Relaxed structures: P4/nmm PaAs2(001) on Pm-3m BaMoO3(100)

1 cell of PaAs2(001) on 1 of BaMoO3(100), with [010] along [010]; the film is strained by +0.8% and +0.8% in the plane and −0.4% along its normal. The learned potential PET-MAD placed the film on the substrate, for up to three pairs of terminations. DFT then relaxed up to 6 Å on each side of the interface, with the rest of the substrate held and the rest of the film rigid, and the same atoms of each slab alone.

The interface (8 As, 3 Ba, 3 Mo, 9 O and 4 Pa atoms), relaxed in r2SCAN+rVV10:
27
Lattice="4.0299 0 0 0 4.0299 0 0 0 40.32" pbc="T T F"
O 2.015 2.011 7.095
Ba 0.002 4.027 7.176
O 0.001 2.013 9.088
Mo 2.015 2.013 9.104
O 2.018 4.027 9.086
O 2.017 2.016 11.14
Ba 4.027 4.026 11.143
O 2.015 0 13.109
O 0 2.016 13.124
Mo 2.015 2.018 13.148
O 2.015 2.006 15.091
Ba 0 0.001 15.27
O 2.015 0.013 16.914
O 0 1.931 17.342
Mo 2.015 2.038 17.31
As 2.014 3.379 19.484
Pa 4.029 1.451 19.821
As 2.014 1.332 22.199
As 0 3.348 22.201
Pa 2.015 3.344 24.46
As 0 1.329 25.121
As 2.021 3.342 27.389
Pa 0.007 1.326 28.05
As 2.023 1.323 30.308
As 4.029 3.335 30.307
Pa 2.015 3.348 32.526
As 4.027 1.331 33.267

The strained slab of P4/nmm PaAs2(001) alone (8 As and 4 Pa atoms), relaxed in r2SCAN+rVV10:
12
Lattice="4.0299 0 0 0 4.0299 0 0 0 28" pbc="T T F"
As 1.999 2.944 6.954
Pa 4.014 0.93 7.716
As 2.001 0.929 9.937
As 4.013 2.945 9.937
Pa 2.002 2.944 12.204
As 4.017 0.929 12.865
As 2.008 2.942 15.133
Pa 4.024 0.927 15.794
As 2.01 0.923 18.052
As 4.015 2.935 18.051
Pa 2.002 2.948 20.27
As 4.014 0.931 21.011

The interface (8 As, 3 Ba, 3 Mo, 9 O and 4 Pa atoms), relaxed in r2SCAN+rVV10:
27
Lattice="4.0299 0 0 0 4.0299 0 0 0 40.96" pbc="T T F"
O 0.001 2.014 6.776
O 2.017 4.027 6.773
Mo 2.016 2.017 6.861
Ba 4.028 4.029 8.729
O 2.017 2.012 8.793
O 0.001 2.014 10.811
Mo 2.015 2.015 10.822
O 2.018 4.029 10.81
O 2.016 2.014 12.788
Ba 0.001 4.029 12.842
O 0.001 2.014 14.845
O 2.016 4.029 14.845
Mo 2.016 2.014 14.873
O 2.017 2.012 16.819
Ba 0.002 4.029 16.948
As 0.021 3.992 20.236
Pa 2.035 1.977 21.032
As 0.021 1.976 23.226
As 2.035 3.992 23.226
Pa 0.021 3.992 25.486
As 2.036 1.976 26.148
As 0.027 3.989 28.415
Pa 2.043 1.974 29.077
As 0.029 1.971 31.335
As 2.034 3.983 31.334
Pa 0.021 3.996 33.552
As 2.033 1.978 34.293
